Relaxed point defects in W8Cr (I4/mmm)

Each is one defect in a periodic cell, named by the atoms that it adds and removes. Nearby atoms may have rearranged, and its site needn't be the most stable one. Unless it was free, the lattice is the bulk crystal's, which may come from another functional.

Ru in place of one W atom (Cr6RuW47, net moment 1.5 μB), relaxed in r2SCAN:
54
Lattice="0 -9.4136 0 9.4136 0 0 0 0 9.4291" pbc="T T T"
Cr 0.006 -9.408 0
W 3.121 -9.406 0
W 6.29 -9.407 0
W 0.007 -6.292 0
Ru 3.134 -6.28 0
W 6.218 -6.243 0
W 3.171 -3.196 0
W 6.251 -3.163 0
W 0.007 -3.124 0
W 1.538 -7.875 1.576
W 7.873 -7.871 1.57
W 4.713 -7.825 1.575
W 1.588 -4.701 1.575
Cr 4.728 -4.685 1.596
W 7.829 -4.708 1.57
W 4.705 -1.584 1.57
W 1.542 -1.541 1.57
W 7.872 -1.542 1.57
W 3.119 -9.41 3.138
W 0.004 -6.294 3.138
W 3.162 -6.252 3.126
W 6.246 -6.253 3.14
W 3.16 -3.167 3.14
W 6.248 -3.166 3.144
W 9.412 -3.121 3.143
W 6.293 -0.002 3.143
Cr 9.411 -0.002 3.145
W 1.54 -7.874 4.715
W 7.87 -7.868 4.715
W 4.704 -7.825 4.715
W 1.588 -4.709 4.715
Cr 4.707 -4.707 4.715
W 7.829 -4.706 4.715
W 4.708 -1.585 4.715
W 1.545 -1.544 4.715
W 7.876 -1.538 4.715
W 3.119 -9.41 6.291
W 0.004 -6.294 6.291
W 3.162 -6.252 6.303
W 6.246 -6.253 6.289
W 3.16 -3.167 6.289
W 6.248 -3.166 6.285
W 9.412 -3.121 6.286
W 6.293 -0.002 6.286
Cr 9.411 -0.002 6.284
Cr 4.728 -4.685 7.833
W 1.538 -7.875 7.853
W 7.873 -7.871 7.859
W 4.713 -7.825 7.854
W 1.588 -4.701 7.854
W 7.829 -4.708 7.859
W 4.705 -1.584 7.859
W 1.542 -1.541 7.859
W 7.872 -1.542 7.859

Ru in place of one Cr atom (Cr5RuW48), relaxed in r2SCAN:
54
Lattice="0 -9.4136 0 9.4136 0 0 0 0 9.4291" pbc="T T T"
W 0 -6.297 0
W 3.166 -6.247 0
W 6.247 -6.247 0
W 3.166 -3.166 0
W 6.247 -3.166 0
W 0 -3.116 0
Ru 0 0 0
W 3.116 0 0
W 6.297 0 0
W 1.563 -7.851 1.595
W 7.851 -7.851 1.595
W 4.707 -7.827 1.572
W 1.587 -4.707 1.572
Cr 4.707 -4.707 1.57
W 7.827 -4.707 1.572
W 1.563 -1.563 1.595
W 4.707 -1.587 1.572
W 7.851 -1.563 1.595
W 0 -6.293 3.144
W 3.169 -6.245 3.145
W 6.245 -6.245 3.145
W 3.169 -3.169 3.145
W 6.245 -3.169 3.145
W 0 -3.121 3.144
Cr 0 0 3.137
W 3.121 0 3.144
W 6.293 0 3.144
W 1.541 -7.872 4.715
W 7.872 -7.872 4.715
W 4.707 -7.827 4.715
W 1.586 -4.707 4.715
Cr 4.707 -4.707 4.715
W 7.827 -4.707 4.715
W 4.707 -1.586 4.715
W 1.541 -1.541 4.715
W 7.872 -1.541 4.715
W 0 -6.293 6.285
W 3.169 -6.245 6.284
W 6.245 -6.245 6.284
W 3.169 -3.169 6.284
W 6.245 -3.169 6.284
W 0 -3.121 6.285
Cr 0 0 6.292
W 3.121 0 6.285
W 6.293 0 6.285
W 1.563 -7.851 7.835
W 7.851 -7.851 7.835
W 1.563 -1.563 7.835
W 7.851 -1.563 7.835
W 4.707 -7.827 7.857
W 1.587 -4.707 7.857
Cr 4.707 -4.707 7.859
W 7.827 -4.707 7.857
W 4.707 -1.587 7.857
